Relaxed point defects in NiMg3O4 (Pm-3m)

Each is one defect in a periodic cell, named by the atoms that it adds and removes. Nearby atoms may have rearranged, and its site needn't be the most stable one. Unless it was free, the lattice is the bulk crystal's, which may come from another functional.

One O vacancy (Mg36Ni12O47), relaxed in r2SCAN+U:
95
Lattice="-4.2009 8.4017 -4.2009 8.4017 4.2009 -4.2009 -21.0043 -16.8035 4.2009" pbc="T T T"
O -2.101 6.308 -6.294
Mg -0.003 6.307 -6.295
O -0.019 8.402 -6.301
Mg 2.094 8.405 -6.284
O 4.207 8.401 -6.307
Mg 6.302 8.39 -6.295
O -12.621 -2.1 -4.201
O -10.502 -0.004 -4.204
Ni -8.404 -0.002 -4.196
O -6.303 0.002 -4.187
Ni -4.2 0.001 -4.194
O -8.402 2.1 -4.201
Mg -6.303 2.108 -4.19
O -4.205 2.098 -4.2
Mg -2.101 2.091 -4.2
O 0.003 2.097 -4.201
O -6.301 4.205 -4.197
Ni -4.202 4.195 -4.199
O -2.1 4.185 -4.201
Ni -0.001 4.195 -4.2
O 2.093 4.205 -4.199
Ni 4.199 4.203 -4.199
O 6.268 4.199 -4.199
Mg -2.101 6.246 -4.2
O -4.183 6.3 -4.2
O -0.02 6.302 -4.201
Mg 2.101 0 -2.155
Mg -21.005 -6.304 -2.097
O -18.904 -6.301 -2.1
Mg -16.802 -6.299 -2.103
O -14.702 -6.294 -2.108
Mg -12.605 -6.295 -2.105
O -10.507 -6.297 -2.102
O -16.785 -4.202 -2.1
O -12.622 -4.2 -2.1
Mg -10.51 -4.201 -2.12
O -8.399 -4.202 -2.099
Mg -6.299 -4.204 -2.106
O -4.196 -4.201 -2.103
Mg -2.098 -4.19 -2.094
Mg -16.801 -2.106 -2.106
O -14.703 -2.107 -2.108
Mg -12.605 -2.107 -2.105
O -10.506 -2.104 -2.103
Mg -8.403 -2.104 -2.103
O -6.301 -2.1 -2.1
Mg -4.199 -2.096 -2.098
O -2.096 -2.097 -2.098
Mg 0.002 -2.095 -2.096
O -12.603 0 -2.1
Mg -10.504 -0.011 -2.107
O -8.407 0 -2.098
Mg -6.303 0.003 -2.095
O -4.203 0.001 -2.102
Mg -2.092 0 -2.081
O 0.019 -0.001 -2.101
O -6.307 2.104 -2.098
Mg -4.201 2.099 -2.095
O -2.095 2.096 -2.099
Mg 0.002 2.094 -2.096
O 2.099 2.093 -2.093
Mg -14.703 -4.201 -2.046
Mg -18.912 -10.481 -0.001
O -16.803 -10.502 0
Mg -14.695 -10.523 0.001
O -12.583 -10.502 0
Mg -10.501 -10.447 0
Ni -25.079 -8.403 0
Ni -21.13 -8.401 0
O -18.873 -8.4 -0.001
Ni -16.802 -8.404 -0.001
O -14.697 -8.406 -0.001
Ni -12.601 -8.396 -0.001
O -10.502 -8.386 0
Ni -8.401 -8.396 -0.002
Mg -18.91 -6.319 -0.003
O -16.798 -6.297 -0.001
Mg -14.703 -6.306 0.008
O -12.605 -6.298 0
Mg -10.502 -6.292 -0.001
O -8.398 -6.299 -0.001
Mg -6.3 -6.309 -0.011
O -10.502 -4.201 0
Ni -8.403 -4.202 -0.007
O -6.3 -4.203 -0.013
Ni -4.199 -4.199 -0.005
Mg -6.301 -2.096 -0.008
O -4.206 -2.105 0.001
Mg -2.093 -2.083 0.004
O -21.004 -12.602 2.1
Mg -18.905 -12.591 2.094
O -16.809 -12.603 2.106
Mg -14.696 -12.606 2.083
Mg -16.803 -10.502 2.095
O -14.697 -10.506 2.098
